Relaxed point defects in AgAu2 (Immm)

Each is one defect in a periodic cell, named by the atoms that it adds and removes. Nearby atoms may have rearranged, and its site needn't be the most stable one. Unless it was free, the lattice is the bulk crystal's, which may come from another functional.

Sm in place of one Ag atom (Ag15Au32Sm), relaxed in r2SCAN:
48
Lattice="-5.7707 8.3197 0 -5.7707 -8.3197 0 5.7707 0 8.716" pbc="T T T"
Ag -8.651 -4.157 0.002
Ag -5.765 -4.188 0.002
Sm -11.536 0.004 0.002
Ag -8.556 0.003 0.002
Ag -5.766 0.002 0.002
Ag -2.975 0.003 0.002
Ag -8.651 4.163 0.002
Ag -5.765 4.194 0.002
Au -7.196 -2.1 1.444
Au -4.335 -2.1 1.444
Au -7.196 2.105 1.444
Au -4.335 2.105 1.444
Au -4.285 -6.207 1.478
Au -1.474 -2.106 1.478
Au -1.475 2.112 1.479
Au -4.286 6.213 1.478
Au -5.766 -4.167 2.919
Au -2.88 -4.157 2.943
Au -8.662 0.003 2.918
Au -5.766 0.003 2.854
Au -2.87 0.003 2.919
Au -5.766 4.173 2.919
Au -2.88 4.163 2.943
Au 0.005 0.003 2.99
Ag -7.203 -2.071 4.333
Ag -4.328 -2.071 4.333
Ag -7.203 2.077 4.333
Ag -4.328 2.077 4.333
Ag -1.433 -2.072 4.387
Ag 1.443 -2.071 4.387
Ag -1.432 2.077 4.387
Ag 1.443 2.077 4.387
Au -5.766 0.003 5.729
Au -2.88 -4.157 5.777
Au 0.005 -4.167 5.801
Au -2.891 0.003 5.801
Au 2.901 0.003 5.801
Au -2.88 4.163 5.777
Au 0.005 4.173 5.801
Au 0.005 0.003 5.866
Au -1.475 -6.207 7.241
Au -4.285 -2.106 7.242
Au -4.285 2.113 7.242
Au -1.474 6.214 7.242
Au -1.425 -2.1 7.276
Au 1.436 -2.099 7.275
Au -1.425 2.105 7.276
Au 1.436 2.105 7.275
